Relaxed structures from a DFT study of Te at the Σ5 (210)[001] symmetric tilt grain boundary in fcc Cu

They can include metastable forms and reference structures, such as a clean host or a free molecule. Learned potentials proposed many of the starting structures, and made any amorphous part.

A periodic cell (Cu107Te), relaxed in r2SCAN:
108
Lattice="10.727 0 0 0 10.727 0 0 0 10.727" pbc="T T T"
Cu 3.542 0.002 0
Te 7.151 0 0
Cu 1.785 1.798 0.001
Cu 5.288 1.864 0.003
Cu 9.015 1.863 -0.001
Cu 0.021 3.599 0.001
Cu 3.553 3.598 0
Cu 7.153 3.609 0.001
Cu 1.787 5.363 0
Cu 5.353 5.362 0.001
Cu 8.949 5.364 -0.001
Cu 0.022 7.128 0
Cu 3.554 7.128 -0.001
Cu 1.79 8.928 -0.001
Cu 5.287 8.864 0.001
Cu 0.033 10.725 0
Cu 0.017 1.799 1.802
Cu 3.555 1.803 1.803
Cu 1.785 3.584 1.797
Cu 5.351 3.595 1.802
Cu 8.952 3.596 1.802
Cu 0.007 5.365 1.796
Cu 3.568 5.362 1.797
Cu 7.151 5.365 1.799
Cu 1.789 7.142 1.797
Cu 5.35 7.132 1.802
Cu 8.95 7.133 1.8
Cu 0.02 8.925 1.8
Cu 3.557 8.925 1.803
Cu 1.787 10.726 1.799
Cu 5.287 0 1.867
Cu 7.152 1.861 1.867
Cu 7.149 8.864 1.866
Cu 9.014 10.724 1.865
Cu 3.553 0 3.6
Cu 1.786 1.798 3.585
Cu 5.351 1.802 3.596
Cu 8.952 1.799 3.596
Cu 0.006 3.586 3.583
Cu 3.565 3.585 3.584
Cu 7.152 3.598 3.599
Cu 1.786 5.364 3.581
Cu 5.355 5.364 3.584
Cu 8.947 5.365 3.585
Cu 0.007 7.144 3.583
Cu 3.567 7.141 3.585
Cu 7.152 7.129 3.599
Cu 1.788 8.928 3.585
Cu 5.349 8.924 3.597
Cu 8.95 8.925 3.596
Cu 0.022 10.726 3.599
Cu 7.151 10.725 3.612
Cu 1.787 0 5.364
Cu 5.354 0 5.364
Cu 8.948 -0.001 5.363
Cu 0.008 1.798 5.363
Cu 3.566 1.798 5.363
Cu 7.153 1.798 5.363
Cu 1.787 3.583 5.364
Cu 5.353 3.585 5.363
Cu 8.948 3.584 5.362
Cu 0.005 5.364 5.364
Cu 3.569 5.363 5.363
Cu 7.151 5.363 5.364
Cu 1.787 7.144 5.364
Cu 5.353 7.142 5.365
Cu 8.948 7.142 5.364
Cu 0.008 8.929 5.364
Cu 3.567 8.929 5.364
Cu 7.149 8.928 5.364
Cu 0.021 0 7.127
Cu 3.553 0.001 7.128
Cu 7.15 0.002 7.115
Cu 1.786 1.798 7.142
Cu 5.351 1.802 7.131
Cu 8.952 1.803 7.13
Cu 0.008 3.586 7.142
Cu 3.567 3.583 7.144
Cu 7.15 3.598 7.128
Cu 1.788 5.363 7.146
Cu 5.355 5.362 7.143
Cu 8.947 5.362 7.143
Cu 0.009 7.141 7.144
Cu 3.568 7.141 7.144
Cu 7.149 7.128 7.129
Cu 1.788 8.929 7.142
Cu 5.35 8.927 7.131
Cu 8.951 8.925 7.132
Cu 1.787 0.001 8.928
Cu 5.288 0.003 8.862
Cu 9.014 0 8.86
Cu 0.017 1.801 8.924
Cu 3.555 1.802 8.927
Cu 7.152 1.863 8.861
Cu 1.786 3.585 8.93
Cu 5.351 3.594 8.927
Cu 8.952 3.594 8.926
Cu 0.006 5.365 8.931
Cu 3.567 5.362 8.931
Cu 7.151 5.362 8.928
Cu 1.79 7.143 8.93
Cu 5.349 7.131 8.925
Cu 8.95 7.132 8.925
Cu 0.019 8.924 8.925
Cu 3.558 8.927 8.925
Cu 7.15 8.865 8.86
Cu 7.148 7.118 10.726
Cu 9.013 8.862 10.725

A periodic cell (Cu108Te), relaxed in r2SCAN:
109
Lattice="10.727 0 0 0 10.727 0 0 0 10.727" pbc="T T T"
Cu 0.067 7.19 0.068
Cu 3.505 7.191 0.066
Te 1.786 0.119 1.787
Cu 5.465 0.116 1.786
Cu 8.837 0.118 1.787
Cu 7.148 1.848 1.787
Cu 3.67 1.925 1.784
Cu 10.63 1.927 1.79
Cu 5.462 3.583 1.786
Cu 8.835 3.581 1.787
Cu 1.789 3.684 1.788
Cu 3.811 5.262 1.784
Cu 10.484 5.256 1.787
Cu 7.15 5.398 1.786
Cu 1.781 6.208 1.786
Cu 5.412 7.162 1.786
Cu 8.889 7.161 1.786
Cu 1.789 8.307 1.784
Cu 7.152 8.982 1.786
Cu 3.925 9.054 1.784
Cu 10.378 9.053 1.79
Cu 0.067 7.191 3.506
Cu 3.504 7.19 3.504
Cu 7.15 0.051 3.612
Cu 5.396 1.847 3.612
Cu 8.901 1.85 3.613
Cu 3.619 3.611 3.62
Cu 7.147 3.633 3.613
Cu 10.682 3.61 3.622
Cu 5.391 5.415 3.611
Cu 8.908 5.413 3.613
Cu 7.152 7.187 3.591
Cu 5.419 8.973 3.632
Cu 8.883 8.974 3.636
Cu 3.665 0.064 3.667
Cu 10.633 0.067 3.671
Cu 1.786 1.923 3.673
Cu 1.786 5.262 3.815
Cu 1.783 9.053 3.922
Cu 5.398 0.049 5.399
Cu 8.901 0.049 5.401
Cu 3.611 1.847 5.399
Cu 7.148 1.847 5.388
Cu 10.689 1.848 5.4
Cu 5.384 3.636 5.385
Cu 8.912 3.636 5.386
Cu 3.612 5.416 5.393
Cu 7.149 5.422 5.38
Cu 10.687 5.416 5.393
Cu 1.787 7.164 5.412
Cu 5.357 7.188 5.358
Cu 8.941 7.185 5.36
Cu 3.631 8.974 5.418
Cu 7.15 8.964 5.393
Cu 10.667 8.972 5.421
Cu 1.786 0.114 5.466
Cu 1.788 3.583 5.464
Cu 7.149 0.044 7.149
Cu 3.61 0.052 7.149
Cu 1.789 1.847 7.149
Cu 5.387 1.847 7.149
Cu 8.913 1.847 7.149
Cu 3.613 3.633 7.148
Cu 7.15 3.639 7.15
Cu 10.687 3.633 7.149
Cu 1.786 5.399 7.15
Cu 10.69 0.052 7.15
Cu 5.381 5.423 7.15
Cu 8.919 5.421 7.15
Cu 3.59 7.188 7.151
Cu 7.15 7.186 7.15
Cu 10.709 7.188 7.152
Cu 1.784 8.983 7.151
Cu 5.391 8.965 7.15
Cu 8.908 8.965 7.151
Cu 1.787 0.119 8.835
Cu 1.786 3.581 8.835
Cu 5.398 0.049 8.899
Cu 8.901 0.05 8.9
Cu 3.612 1.85 8.899
Cu 7.149 1.847 8.912
Cu 10.69 1.848 8.9
Cu 5.387 3.637 8.913
Cu 8.914 3.634 8.914
Cu 3.613 5.413 8.906
Cu 7.151 5.422 8.92
Cu 10.688 5.412 8.908
Cu 1.785 7.163 8.888
Cu 5.36 7.186 8.941
Cu 8.944 7.185 8.943
Cu 3.632 8.974 8.881
Cu 7.152 8.965 8.907
Cu 10.666 8.976 8.881
Cu 1.785 9.055 10.375
Cu 1.788 5.257 10.486
Cu 3.667 0.065 10.63
Cu 10.634 0.069 10.633
Cu 1.788 1.925 10.628
Cu 7.151 0.052 10.688
Cu 5.397 1.847 10.686
Cu 8.901 1.849 10.689
Cu 3.621 3.61 10.678
Cu 7.148 3.633 10.687
Cu 10.681 3.609 10.68
Cu 5.391 5.416 10.687
Cu 8.908 5.412 10.688
Cu 7.152 7.189 10.709
Cu 5.42 8.973 10.665
Cu 8.885 8.976 10.667

A periodic cell (Cu179Te), relaxed in r2SCAN with the first 30 atoms held:
180
Lattice="10.727 0 0 3.5757 7.9954 0 0 0 24.6857" pbc="T T T"
Cu 2.682 3.903 0
Cu 6.257 3.903 0
Cu 9.833 3.903 0
Cu 4.47 7.901 0
Cu 8.045 7.901 0
Cu 11.621 7.901 0
Cu 4.47 2.358 1.133
Cu 8.045 2.358 1.133
Cu 11.621 2.358 1.133
Cu 6.257 6.355 1.133
Cu 9.833 6.355 1.133
Cu 13.409 6.355 1.133
Cu 2.682 0.771 1.672
Cu 6.257 0.771 1.672
Cu 9.833 0.771 1.672
Cu 4.47 4.769 1.672
Cu 8.045 4.769 1.672
Cu 11.621 4.769 1.672
Cu 2.682 0.771 23.013
Cu 6.257 0.771 23.013
Cu 9.833 0.771 23.013
Cu 4.47 4.769 23.013
Cu 8.045 4.769 23.013
Cu 11.621 4.769 23.013
Cu 4.47 2.358 23.553
Cu 8.045 2.358 23.553
Cu 11.621 2.358 23.553
Cu 6.257 6.355 23.553
Cu 9.833 6.355 23.553
Cu 13.409 6.355 23.553
Cu 2.682 3.204 2.55
Cu 6.258 3.204 2.551
Cu 9.832 3.205 2.551
Cu 4.47 7.199 2.556
Cu 8.045 7.199 2.555
Cu 11.621 7.199 2.553
Cu 0.891 1.562 3.391
Cu 4.471 1.561 3.39
Cu 8.045 1.562 3.389
Cu 2.683 5.558 3.395
Cu 6.256 5.559 3.395
Cu 9.831 5.559 3.395
Cu 4.47 3.976 4.142
Cu 8.044 3.977 4.141
Cu 11.62 3.974 4.139
Cu 6.256 7.972 4.143
Cu 9.834 7.972 4.139
Cu 13.406 7.971 4.139
Cu 2.683 2.376 4.942
Cu 6.259 2.378 4.944
Cu 9.828 2.376 4.943
Cu 11.622 6.369 4.95
Cu 4.468 6.37 4.955
Cu 8.044 6.373 4.952
Cu 0.887 0.766 5.751
Cu 4.475 0.768 5.752
Cu 8.044 0.768 5.752
Cu 2.679 4.759 5.763
Cu 6.257 4.767 5.766
Cu 9.833 4.762 5.76
Cu 4.475 3.168 6.533
Cu 8.044 3.169 6.533
Cu 11.616 3.161 6.528
Cu 6.255 7.163 6.534
Cu 9.838 7.159 6.528
Cu 13.403 7.158 6.529
Cu 2.68 1.565 7.318
Cu 6.266 1.564 7.335
Cu 9.823 1.561 7.333
Cu 11.619 5.544 7.347
Cu 8.05 5.556 7.348
Cu 4.462 5.549 7.351
Cu 4.451 7.956 8.127
Cu 8.06 7.96 8.129
Cu 11.621 7.952 8.137
Cu 2.676 3.943 8.156
Cu 6.261 3.957 8.159
Cu 9.83 3.954 8.153
Cu 4.481 2.373 8.902
Cu 8.047 2.378 8.912
Cu 11.602 2.373 8.903
Cu 6.256 6.367 8.898
Cu 9.854 6.362 8.905
Cu 13.384 6.353 8.906
Cu 6.29 0.746 9.737
Cu 9.804 0.743 9.73
Cu 2.676 0.778 9.659
Cu 4.461 4.717 9.754
Cu 8.055 4.733 9.752
Cu 11.613 4.721 9.76
Cu 4.398 7.151 10.517
Cu 8.108 7.161 10.518
Cu 2.674 3.178 10.625
Cu 6.283 3.171 10.641
Cu 9.814 3.188 10.643
Cu 11.623 7.162 10.629
Cu 0.822 1.609 11.181
Cu 4.529 1.615 11.18
Cu 8.055 1.581 11.204
Cu 6.254 5.532 11.181
Cu 2.671 5.568 11.205
Cu 9.839 5.587 11.204
Te 2.678 0.012 12.342
Cu 6.313 0.017 12.342
Cu 4.466 4.004 12.343
Cu 8.054 4.032 12.342
Cu 11.614 4.016 12.342
Cu 13.357 7.994 12.34
Cu 0.824 1.611 13.507
Cu 4.528 1.617 13.506
Cu 8.056 1.582 13.48
Cu 6.258 5.535 13.507
Cu 2.672 5.567 13.48
Cu 9.839 5.589 13.479
Cu 6.283 3.173 14.042
Cu 9.814 3.189 14.04
Cu 2.673 3.178 14.06
Cu 11.625 7.162 14.053
Cu 4.398 7.151 14.167
Cu 8.11 7.165 14.167
Cu 6.291 0.747 14.945
Cu 4.462 4.719 14.93
Cu 8.058 4.734 14.935
Cu 11.613 4.722 14.925
Cu 9.803 0.744 14.954
Cu 2.676 0.78 15.027
Cu 4.483 2.375 15.783
Cu 8.047 2.379 15.771
Cu 11.601 2.375 15.784
Cu 6.256 6.37 15.788
Cu 9.855 6.365 15.779
Cu 13.383 6.354 15.779
Cu 2.677 3.943 16.529
Cu 6.262 3.959 16.523
Cu 9.83 3.954 16.533
Cu 11.62 7.953 16.546
Cu 4.449 7.958 16.558
Cu 8.062 7.962 16.556
Cu 6.267 1.565 17.349
Cu 11.62 5.544 17.34
Cu 4.462 5.551 17.333
Cu 8.052 5.559 17.338
Cu 2.681 1.568 17.366
Cu 9.821 1.563 17.353
Cu 4.475 3.169 18.152
Cu 8.044 3.171 18.151
Cu 11.614 3.162 18.158
Cu 6.257 7.166 18.152
Cu 9.839 7.161 18.157
Cu 13.401 7.158 18.156
Cu 0.888 0.767 18.935
Cu 4.475 0.77 18.932
Cu 8.043 0.768 18.934
Cu 2.679 4.758 18.923
Cu 6.258 4.768 18.917
Cu 9.834 4.763 18.926
Cu 2.683 2.375 19.742
Cu 6.259 2.378 19.741
Cu 9.828 2.376 19.743
Cu 4.468 6.37 19.73
Cu 8.045 6.374 19.734
Cu 11.621 6.368 19.737
Cu 4.47 3.975 20.543
Cu 8.045 3.979 20.543
Cu 11.62 3.974 20.548
Cu 6.257 7.975 20.543
Cu 9.834 7.973 20.547
Cu 13.407 7.971 20.547
Cu 0.894 1.561 21.295
Cu 4.471 1.56 21.295
Cu 8.044 1.561 21.297
Cu 2.683 5.556 21.292
Cu 6.258 5.559 21.289
Cu 9.831 5.558 21.292
Cu 2.683 3.201 22.134
Cu 6.258 3.205 22.133
Cu 9.832 3.203 22.135
Cu 4.471 7.2 22.129
Cu 8.044 7.2 22.132
Cu 11.621 7.198 22.133

A periodic cell (Cu179Te), relaxed in r2SCAN with the first 30 atoms held:
180
Lattice="10.727 0 0 3.5757 7.9954 0 0 0 24.6857" pbc="T T T"
Cu 2.682 3.903 0
Cu 6.257 3.903 0
Cu 9.833 3.903 0
Cu 4.47 7.901 0
Cu 8.045 7.901 0
Cu 11.621 7.901 0
Cu 4.47 2.358 1.133
Cu 8.045 2.358 1.133
Cu 11.621 2.358 1.133
Cu 6.257 6.355 1.133
Cu 9.833 6.355 1.133
Cu 13.409 6.355 1.133
Cu 2.682 0.771 1.672
Cu 6.257 0.771 1.672
Cu 9.833 0.771 1.672
Cu 4.47 4.769 1.672
Cu 8.045 4.769 1.672
Cu 11.621 4.769 1.672
Cu 2.682 0.771 23.013
Cu 6.257 0.771 23.013
Cu 9.833 0.771 23.013
Cu 4.47 4.769 23.013
Cu 8.045 4.769 23.013
Cu 11.621 4.769 23.013
Cu 4.47 2.358 23.553
Cu 8.045 2.358 23.553
Cu 11.621 2.358 23.553
Cu 6.257 6.355 23.553
Cu 9.833 6.355 23.553
Cu 13.409 6.355 23.553
Cu 2.683 3.205 2.552
Cu 6.258 3.207 2.55
Cu 9.832 3.206 2.553
Cu 4.469 7.205 2.553
Cu 8.045 7.203 2.552
Cu 11.622 7.202 2.554
Cu 0.892 1.565 3.394
Cu 4.471 1.564 3.39
Cu 8.044 1.564 3.391
Cu 2.683 5.564 3.392
Cu 6.257 5.565 3.392
Cu 9.833 5.563 3.392
Cu 4.471 3.983 4.138
Cu 8.042 3.981 4.138
Cu 11.622 3.981 4.139
Cu 6.256 7.98 4.143
Cu 9.835 7.976 4.14
Cu 13.407 7.978 4.146
Cu 2.687 2.381 4.945
Cu 6.257 2.381 4.943
Cu 9.827 2.381 4.947
Cu 8.047 6.381 4.946
Cu 4.469 6.383 4.95
Cu 11.619 6.375 4.952
Cu 0.89 0.776 5.761
Cu 4.475 0.772 5.754
Cu 8.042 0.77 5.758
Cu 2.686 4.776 5.756
Cu 6.257 4.776 5.754
Cu 9.828 4.772 5.753
Cu 4.477 3.175 6.527
Cu 8.038 3.174 6.527
Cu 11.621 3.179 6.516
Cu 6.26 7.175 6.532
Cu 9.834 7.168 6.539
Cu 13.403 7.167 6.539
Cu 2.695 1.574 7.337
Cu 6.26 1.568 7.338
Cu 9.816 1.567 7.342
Cu 4.476 5.57 7.341
Cu 8.041 5.573 7.335
Cu 11.617 5.559 7.346
Cu 2.697 3.98 8.143
Cu 6.261 3.976 8.14
Cu 9.813 3.976 8.135
Cu 4.47 7.96 8.136
Cu 8.052 7.968 8.147
Cu 11.611 7.955 8.159
Cu 11.614 2.416 8.837
Cu 4.501 2.394 8.912
Cu 8.02 2.384 8.914
Cu 6.267 6.392 8.915
Cu 9.822 6.377 8.918
Cu 13.409 6.377 8.917
Cu 6.255 0.743 9.749
Cu 9.778 0.729 9.737
Cu 2.735 0.76 9.722
Cu 4.505 4.775 9.747
Cu 8.022 4.775 9.733
Cu 11.61 4.782 9.748
Cu 6.268 3.205 10.633
Cu 2.785 3.267 10.584
Cu 9.722 3.255 10.587
Cu 4.491 7.139 10.611
Cu 8.048 7.204 10.623
Cu 11.596 7.172 10.654
Cu 4.517 1.609 11.219
Cu 7.995 1.582 11.219
Cu 2.695 5.619 11.209
Cu 6.283 5.601 11.22
Cu 9.792 5.617 11.214
Te 0.895 1.677 11.319
Cu 6.237 0.014 12.362
Cu 4.488 4.031 12.358
Cu 8.032 4.004 12.361
Cu 11.611 4.237 12.378
Cu 6.38 7.898 12.422
Cu 13.299 7.898 12.423
Cu 8.037 1.547 13.498
Cu 4.47 1.565 13.499
Cu 6.274 5.546 13.498
Cu 9.792 5.545 13.494
Cu 2.7 5.553 13.498
Cu 0.891 1.495 13.7
Cu 6.26 3.143 14.044
Cu 9.818 3.148 14.085
Cu 2.687 3.158 14.081
Cu 4.481 7.102 14.102
Cu 8.064 7.144 14.092
Cu 11.583 7.12 14.065
Cu 6.255 0.718 14.947
Cu 4.482 4.702 14.939
Cu 8.037 4.704 14.949
Cu 11.611 4.707 14.935
Cu 2.73 0.707 14.985
Cu 9.778 0.69 14.977
Cu 8.032 2.349 15.779
Cu 4.48 2.353 15.782
Cu 11.618 2.378 15.846
Cu 6.268 6.344 15.784
Cu 9.827 6.343 15.778
Cu 13.399 6.339 15.779
Cu 2.69 3.941 16.54
Cu 6.257 3.935 16.536
Cu 9.82 3.938 16.548
Cu 4.468 7.944 16.526
Cu 8.062 7.93 16.561
Cu 11.6 7.922 16.551
Cu 4.472 5.546 17.336
Cu 8.045 5.537 17.348
Cu 11.616 5.531 17.339
Cu 2.694 1.549 17.36
Cu 6.257 1.543 17.35
Cu 9.818 1.544 17.356
Cu 13.408 7.149 18.145
Cu 6.256 7.154 18.149
Cu 4.474 3.156 18.157
Cu 8.038 3.151 18.159
Cu 11.62 3.159 18.177
Cu 9.833 7.14 18.166
Cu 0.892 0.758 18.921
Cu 4.474 0.755 18.936
Cu 8.039 0.751 18.933
Cu 2.685 4.754 18.927
Cu 6.256 4.756 18.926
Cu 9.829 4.75 18.934
Cu 2.685 2.367 19.744
Cu 6.256 2.365 19.743
Cu 9.829 2.365 19.743
Cu 4.47 6.365 19.733
Cu 8.04 6.362 19.739
Cu 11.624 6.357 19.736
Cu 4.471 3.969 20.546
Cu 8.042 3.967 20.549
Cu 6.256 7.968 20.542
Cu 13.408 7.965 20.541
Cu 11.622 3.969 20.552
Cu 9.833 7.963 20.551
Cu 0.894 1.555 21.293
Cu 4.47 1.555 21.297
Cu 8.045 1.553 21.296
Cu 2.686 5.552 21.294
Cu 6.255 5.553 21.293
Cu 9.832 5.553 21.293
Cu 2.683 3.2 22.135
Cu 6.257 3.2 22.135
Cu 9.833 3.2 22.135
Cu 4.47 7.198 22.131
Cu 8.043 7.196 22.133
Cu 11.623 7.194 22.132

A periodic cell (Cu180Te), relaxed in r2SCAN with the first 30 atoms held:
181
Lattice="10.727 0 0 3.5757 7.9954 0 0 0 24.6857" pbc="T T T"
Cu 2.682 3.903 0
Cu 6.257 3.903 0
Cu 9.833 3.903 0
Cu 4.47 7.901 0
Cu 8.045 7.901 0
Cu 11.621 7.901 0
Cu 4.47 2.358 1.133
Cu 8.045 2.358 1.133
Cu 11.621 2.358 1.133
Cu 6.257 6.355 1.133
Cu 9.833 6.355 1.133
Cu 13.409 6.355 1.133
Cu 2.682 0.771 1.672
Cu 6.257 0.771 1.672
Cu 9.833 0.771 1.672
Cu 4.47 4.769 1.672
Cu 8.045 4.769 1.672
Cu 11.621 4.769 1.672
Cu 2.682 0.771 23.013
Cu 6.257 0.771 23.013
Cu 9.833 0.771 23.013
Cu 4.47 4.769 23.013
Cu 8.045 4.769 23.013
Cu 11.621 4.769 23.013
Cu 4.47 2.358 23.553
Cu 8.045 2.358 23.553
Cu 11.621 2.358 23.553
Cu 6.257 6.355 23.553
Cu 9.833 6.355 23.553
Cu 13.409 6.355 23.553
Cu 2.681 3.204 2.543
Cu 6.259 3.204 2.542
Cu 9.831 3.203 2.542
Cu 4.471 7.198 2.545
Cu 11.62 7.196 2.545
Cu 8.045 7.195 2.553
Cu 0.892 1.558 3.379
Cu 4.469 1.56 3.378
Cu 8.046 1.555 3.378
Cu 2.681 5.551 3.385
Cu 6.262 5.553 3.392
Cu 9.828 5.552 3.389
Cu 4.473 3.965 4.131
Cu 8.045 3.97 4.133
Cu 11.615 3.97 4.129
Cu 6.255 7.966 4.124
Cu 9.834 7.964 4.128
Cu 13.408 7.964 4.121
Cu 2.676 2.369 4.925
Cu 6.266 2.369 4.926
Cu 9.828 2.371 4.925
Cu 4.47 6.359 4.931
Cu 11.618 6.361 4.931
Cu 8.046 6.359 4.954
Cu 0.885 0.758 5.724
Cu 4.469 0.762 5.712
Cu 8.052 0.758 5.73
Cu 2.679 4.744 5.733
Cu 6.261 4.745 5.76
Cu 9.826 4.756 5.759
Cu 4.476 3.139 6.514
Cu 8.051 3.16 6.525
Cu 11.607 3.154 6.51
Cu 6.248 7.142 6.499
Cu 9.841 7.149 6.511
Cu 13.409 7.145 6.498
Cu 2.666 1.543 7.289
Cu 6.271 1.556 7.297
Cu 9.834 1.558 7.308
Cu 4.457 5.519 7.306
Cu 11.631 5.539 7.316
Cu 8.037 5.533 7.37
Cu 8.033 7.956 8.035
Cu 2.68 3.912 8.101
Cu 4.457 7.934 8.086
Cu 11.645 7.95 8.104
Cu 6.256 3.921 8.164
Cu 9.833 3.949 8.158
Cu 4.451 2.325 8.885
Cu 8.062 2.373 8.9
Cu 11.621 2.353 8.883
Cu 6.186 6.321 8.862
Cu 9.862 6.345 8.874
Cu 13.432 6.335 8.869
Cu 6.269 0.753 9.634
Cu 2.625 0.73 9.672
Cu 9.876 0.737 9.691
Cu 4.416 4.666 9.701
Cu 11.683 4.7 9.698
Cu 8.036 4.711 9.828
Cu 7.96 7.176 10.29
Cu 11.724 7.146 10.489
Cu 2.663 3.137 10.606
Cu 6.231 3.12 10.617
Cu 9.895 3.137 10.605
Cu 4.429 7.156 10.563
Cu 0.913 1.542 11.2
Cu 4.376 1.541 11.173
Cu 8.147 1.568 11.163
Cu 2.699 5.548 11.199
Cu 6.083 5.506 11.166
Cu 9.982 5.483 11.154
Te 6.306 0.054 12.342
Cu 8.087 3.758 12.346
Cu 4.405 3.919 12.343
Cu 11.687 3.954 12.344
Cu 8.012 6.114 12.339
Cu 6.172 7.921 12.34
Cu 13.492 7.965 12.342
Cu 0.914 1.541 13.484
Cu 4.379 1.541 13.515
Cu 8.144 1.567 13.525
Cu 2.699 5.547 13.486
Cu 6.087 5.505 13.52
Cu 9.978 5.483 13.535
Cu 2.664 3.136 14.079
Cu 6.23 3.12 14.071
Cu 9.894 3.135 14.079
Cu 4.431 7.154 14.118
Cu 11.723 7.145 14.195
Cu 7.962 7.172 14.393
Cu 8.035 4.711 14.861
Cu 2.625 0.728 15.011
Cu 9.876 0.735 14.99
Cu 4.416 4.666 14.984
Cu 11.684 4.7 14.988
Cu 6.27 0.753 15.054
Cu 4.45 2.325 15.802
Cu 8.063 2.373 15.787
Cu 11.621 2.353 15.801
Cu 6.186 6.32 15.824
Cu 9.862 6.345 15.814
Cu 13.433 6.336 15.815
Cu 6.256 3.92 16.523
Cu 9.834 3.949 16.525
Cu 2.679 3.912 16.584
Cu 4.456 7.933 16.596
Cu 8.031 7.955 16.65
Cu 11.648 7.951 16.581
Cu 8.036 5.533 17.316
Cu 2.664 1.543 17.395
Cu 6.271 1.557 17.388
Cu 9.836 1.557 17.375
Cu 4.457 5.518 17.381
Cu 11.634 5.54 17.37
Cu 4.474 3.138 18.173
Cu 8.052 3.159 18.16
Cu 11.608 3.155 18.174
Cu 6.245 7.14 18.187
Cu 13.41 7.146 18.188
Cu 9.843 7.151 18.174
Cu 6.262 4.742 18.927
Cu 9.826 4.756 18.924
Cu 0.884 0.757 18.962
Cu 4.47 0.76 18.974
Cu 8.052 0.759 18.954
Cu 2.681 4.743 18.954
Cu 8.046 6.359 19.732
Cu 2.676 2.367 19.761
Cu 6.266 2.366 19.758
Cu 9.828 2.371 19.759
Cu 4.469 6.356 19.757
Cu 11.619 6.362 19.754
Cu 4.474 3.964 20.556
Cu 8.045 3.968 20.551
Cu 11.615 3.97 20.556
Cu 6.256 7.964 20.562
Cu 9.835 7.965 20.558
Cu 13.407 7.965 20.566
Cu 0.891 1.557 21.307
Cu 4.472 1.558 21.308
Cu 8.047 1.554 21.307
Cu 2.68 5.551 21.302
Cu 6.262 5.55 21.295
Cu 9.829 5.552 21.294
Cu 2.681 3.201 22.142
Cu 6.26 3.2 22.142
Cu 9.831 3.204 22.143
Cu 4.47 7.196 22.141
Cu 8.046 7.195 22.133
Cu 11.619 7.196 22.141
